Relaxed surfaces of SnS2 (P63/mmc)

Miller indices refer to the conventional cell with roughly a = 3.6 Å, c = 12.6 Å. A slab's termination, or an adsorbate's site, needn't be the most stable one. Unless it was free, the lattice is the bulk crystal's, which may come from another functional.

A (11-21) slab (28 S and 14 Sn atoms), relaxed in r2SCAN+rVV10 with the first 16 atoms held:
42
Lattice="6.1917 0 0 3.0959 12.4918 0 0 0 26.2369" pbc="T T F"
Sn 5.16 2.292 10.907
S 1.032 3.877 11.136
S 5.16 6.825 11.563
Sn 7.224 8.41 11.792
S 5.16 9.995 12.021
S 4.128 0.451 12.447
Sn 2.064 2.036 12.676
S 4.128 3.621 12.905
S 2.064 6.569 13.332
Sn 4.128 8.154 13.561
S 8.256 9.739 13.79
S 1.032 0.195 14.216
Sn 5.16 1.78 14.445
S 1.032 3.365 14.674
S 5.16 6.313 15.101
Sn 7.224 7.898 15.33
S 1.33 2.793 7.092
S 5.376 7.351 7.143
Sn 4.759 3.51 7.188
S 6.974 4.807 7.352
Sn 7.616 8.555 7.818
S 4.967 9.183 8.045
S 4.283 1.073 8.838
Sn 2.234 2.447 9.323
S 3.994 4.251 9.549
S 2.082 6.979 9.774
Sn 3.959 8.646 10.218
S 8.222 10.216 10.292
S 1.077 0.653 10.675
S 5.115 9.537 15.562
S 7.257 12.466 15.944
Sn 2.233 1.544 16.019
S 4.11 3.211 16.463
S 2.198 5.939 16.688
Sn 3.958 7.743 16.914
S 8.101 9.117 17.399
S 1.225 1.007 18.192
Sn 4.768 1.635 18.419
S 5.41 5.383 18.885
Sn 7.624 6.68 19.049
S 0.815 2.839 19.094
S 4.862 7.397 19.145

A (11-23) slab (28 S and 14 Sn atoms), relaxed in r2SCAN+rVV10 with the first 18 atoms held:
42
Lattice="6.1917 0 0 3.0959 13.476 0 0 0 26.2132" pbc="T T F"
S 5.16 9.265 10.874
Sn 5.16 0.702 11.057
S 2.064 5.615 11.24
S 1.032 2.171 11.694
Sn 4.128 7.084 11.877
S 7.224 11.997 12.059
S 2.064 8.554 12.514
Sn 5.16 13.467 12.697
S 5.16 4.904 12.879
S 4.128 1.46 13.334
Sn 7.224 6.373 13.517
S 4.128 11.286 13.699
S 5.16 7.842 14.154
Sn 8.256 12.755 14.336
S 2.064 4.193 14.519
S 1.032 0.749 14.974
Sn 4.128 5.662 15.156
S 7.224 10.575 15.339
S 1.353 2.263 7.515
Sn 4.725 2.997 7.849
S 8.024 8.359 8.25
S 6.954 4.109 8.327
Sn 4.494 9.009 8.375
S 8.489 10.357 8.641
S 4.324 0.166 8.745
Sn 2.233 1.318 9.57
S 5.091 6.319 9.582
S 3.946 3.005 10.312
Sn 7.061 7.653 10.381
S 4.2 12.67 10.393
S 1.992 7.17 15.82
Sn 5.322 12.186 15.832
S 5.342 3.358 15.901
S 4.197 0.044 16.631
Sn 7.055 5.046 16.643
S 4.964 6.198 17.468
S 3.895 9.483 17.572
Sn 7.89 10.831 17.839
S 2.333 2.254 17.887
S 4.36 11.481 17.964
Sn 4.563 3.366 18.364
S 1.743 4.101 18.699

A (0001) slab (4 S and 2 Sn atoms), relaxed in r2SCAN+rVV10 with the first 2 atoms held:
6
Lattice="3.5748 0 0 -1.7874 3.0959 0 0 0 23.6646" pbc="T T F"
S 1.787 1.032 10.343
S 0 2.064 13.322
S 1.787 1.032 7.14
Sn 0 2.064 8.742
Sn 1.787 1.032 14.923
S 0 2.064 16.525

A (11-20) slab (24 S and 12 Sn atoms), relaxed in r2SCAN+rVV10 with the first 18 atoms held:
36
Lattice="6.1917 0 0 0 12.3632 0 0 0 25.0044" pbc="T T F"
S 1.032 1.489 10.715
Sn 5.16 3.091 10.715
S 1.032 4.692 10.715
S 5.16 7.671 10.715
Sn 1.032 9.272 10.715
S 5.16 10.874 10.715
S 4.128 1.489 12.502
Sn 2.064 3.091 12.502
S 4.128 4.692 12.502
S 2.064 7.671 12.502
Sn 4.128 9.272 12.502
S 2.064 10.874 12.502
S 1.032 1.489 14.29
Sn 5.16 3.091 14.29
S 1.032 4.692 14.29
S 5.16 7.671 14.29
Sn 1.032 9.272 14.29
S 5.16 10.874 14.29
Sn 0.948 9.272 7.234
S 5.042 1.955 7.29
S 5.042 4.226 7.29
Sn 1.751 3.091 8.671
S 2.046 7.66 8.863
Sn 4.255 9.272 8.857
S 2.046 10.884 8.863
S 4.055 1.478 8.972
S 4.055 4.703 8.972
S 2.136 7.66 16.032
S 2.136 10.885 16.032
S 4.146 1.479 16.142
Sn 1.937 3.091 16.147
S 4.146 4.703 16.142
Sn 4.44 9.272 16.333
S 1.15 8.137 17.714
S 1.15 10.408 17.714
Sn 5.243 3.091 17.77

A (20-21) slab (56 S and 28 Sn atoms), relaxed in r2SCAN+rVV10 with the first 32 atoms held:
84
Lattice="7.1496 0 0 1.7874 24.9195 0 0 0 25.0316" pbc="T T F"
S 1.787 4.015 10.61
S 5.362 4.015 10.61
Sn 3.575 14.821 10.923
Sn 7.15 14.821 10.923
Sn 1.787 8.56 11.179
Sn 5.362 8.56 11.179
S 3.575 19.366 11.492
S 7.15 19.366 11.492
S 1.787 13.104 11.748
S 5.362 13.104 11.748
S 3.575 22.544 11.89
S 7.15 22.544 11.89
S 1.787 16.282 12.146
S 5.362 16.282 12.146
Sn 1.787 2.169 12.459
Sn 5.362 2.169 12.459
Sn 1.787 20.827 12.715
Sn 5.362 20.827 12.715
S 1.787 6.714 13.028
S 5.362 6.714 13.028
S 3.575 0.452 13.284
S 7.15 0.452 13.284
S 1.787 9.892 13.426
S 5.362 9.892 13.426
S 3.575 3.63 13.682
S 7.15 3.63 13.682
Sn 1.787 14.437 13.995
Sn 5.362 14.437 13.995
Sn 3.575 8.175 14.251
Sn 7.15 8.175 14.251
S 1.787 18.981 14.564
S 5.362 18.981 14.564
S 5.354 9.625 6.557
S 0.943 0.313 6.82
S 0.959 2.235 6.934
S 1.758 10.186 6.889
S 2.903 3.093 7.173
Sn 5.18 15.205 7.582
Sn 1.898 15.264 7.599
S 5.475 20.289 7.627
Sn 3.536 8.925 7.997
Sn 7.172 8.884 8.011
S 2.171 19.787 7.96
S 4.945 22.062 8.495
S 1.825 7.212 8.676
S 3.543 13.434 8.705
S 7.133 13.775 8.724
S 7.09 16.875 8.868
S 5.396 7.224 9.025
Sn 7.243 19.306 9.044
S 3.568 16.627 9.144
Sn 7.189 2.51 9.426
Sn 3.533 2.51 9.472
S 5.349 0.802 9.7
Sn 3.063 21.177 9.766
S 7.827 22.239 9.94
S 1.791 0.778 10.166
S 3.576 10.078 10.263
S 7.139 10.079 10.258
S 7.01 12.629 14.716
S 3.462 12.778 14.917
S 1.875 22.174 15.111
S 3.736 16.009 15.213
S 7.288 15.789 15.389
Sn 0.255 1.683 15.551
Sn 3.269 1.987 15.631
S 2.615 6.372 15.624
Sn 3.611 20.427 15.814
Sn 7.237 20.41 15.829
S 6.309 6.497 15.88
S 5.44 22.063 16.187
S 3.921 9.477 16.462
S 7.557 9.577 16.483
S 5.163 0.629 16.608
S 5.525 2.746 16.893
Sn 7.388 13.73 16.959
Sn 3.359 14.252 17.025
Sn 2.13 7.989 17.551
Sn 5.785 8.172 17.692
S 2.805 19.256 17.829
S 1.062 0.753 17.878
S 2.443 2.175 18.117
S 8.103 20.094 18.101
S 5.369 13.792 18.301

A (20-21) slab (56 S and 28 Sn atoms), relaxed in r2SCAN+rVV10 with the first 32 atoms held:
84
Lattice="7.1496 0 0 1.7874 24.9195 0 0 0 25.0316" pbc="T T F"
S 1.787 4.015 10.61
S 5.362 4.015 10.61
Sn 3.575 14.821 10.923
Sn 7.15 14.821 10.923
Sn 1.787 8.56 11.179
Sn 5.362 8.56 11.179
S 3.575 19.366 11.492
S 7.15 19.366 11.492
S 1.787 13.104 11.748
S 5.362 13.104 11.748
S 3.575 22.544 11.89
S 7.15 22.544 11.89
S 1.787 16.282 12.146
S 5.362 16.282 12.146
Sn 1.787 2.169 12.459
Sn 5.362 2.169 12.459
Sn 1.787 20.827 12.715
Sn 5.362 20.827 12.715
S 1.787 6.714 13.028
S 5.362 6.714 13.028
S 3.575 0.452 13.284
S 7.15 0.452 13.284
S 1.787 9.892 13.426
S 5.362 9.892 13.426
S 3.575 3.63 13.682
S 7.15 3.63 13.682
Sn 1.787 14.437 13.995
Sn 5.362 14.437 13.995
Sn 3.575 8.175 14.251
Sn 7.15 8.175 14.251
S 1.787 18.981 14.564
S 5.362 18.981 14.564
S 1.97 1.827 6.617
S 5.357 9.735 6.607
S 1.766 10.139 6.856
S 4.054 24.883 7.046
S 3.583 3.027 7.218
Sn 1.903 15.121 7.589
Sn 5.19 15.068 7.577
S 5.431 20.117 7.668
Sn 3.552 8.943 8.019
Sn 7.165 8.908 8.026
S 2.134 19.757 7.975
S 4.96 21.939 8.468
S 3.545 13.346 8.72
S 1.827 7.243 8.769
S 7.135 13.677 8.753
S 7.109 16.768 8.887
S 5.395 7.25 8.99
S 3.577 16.552 9.104
Sn 7.238 19.198 9.061
Sn 7.171 2.54 9.169
Sn 3.589 2.522 9.605
Sn 3.047 21.167 9.766
S 7.816 22.239 9.955
S 1.82 0.801 10.178
S 5.351 0.806 10.223
S 3.576 10.09 10.287
S 7.143 10.088 10.28
S 7.013 12.644 14.752
S 3.461 12.735 14.872
S 1.867 22.169 15.133
S 3.724 15.955 15.267
S 7.286 15.82 15.38
Sn 0.271 1.792 15.487
Sn 3.308 1.797 15.489
S 2.652 6.438 15.72
Sn 3.605 20.417 15.82
Sn 7.236 20.404 15.836
S 6.301 6.528 15.886
S 5.433 22.047 16.211
S 5.358 0.549 16.541
S 3.944 9.551 16.451
S 7.564 9.62 16.469
S 5.371 2.704 16.822
Sn 7.386 13.794 16.956
Sn 3.358 14.128 16.999
Sn 2.168 8.1 17.591
Sn 5.792 8.229 17.683
S 2.802 19.234 17.831
S 0.821 1.382 18.1
S 2.76 1.408 18.097
S 8.097 20.066 18.107
S 5.37 13.773 18.291
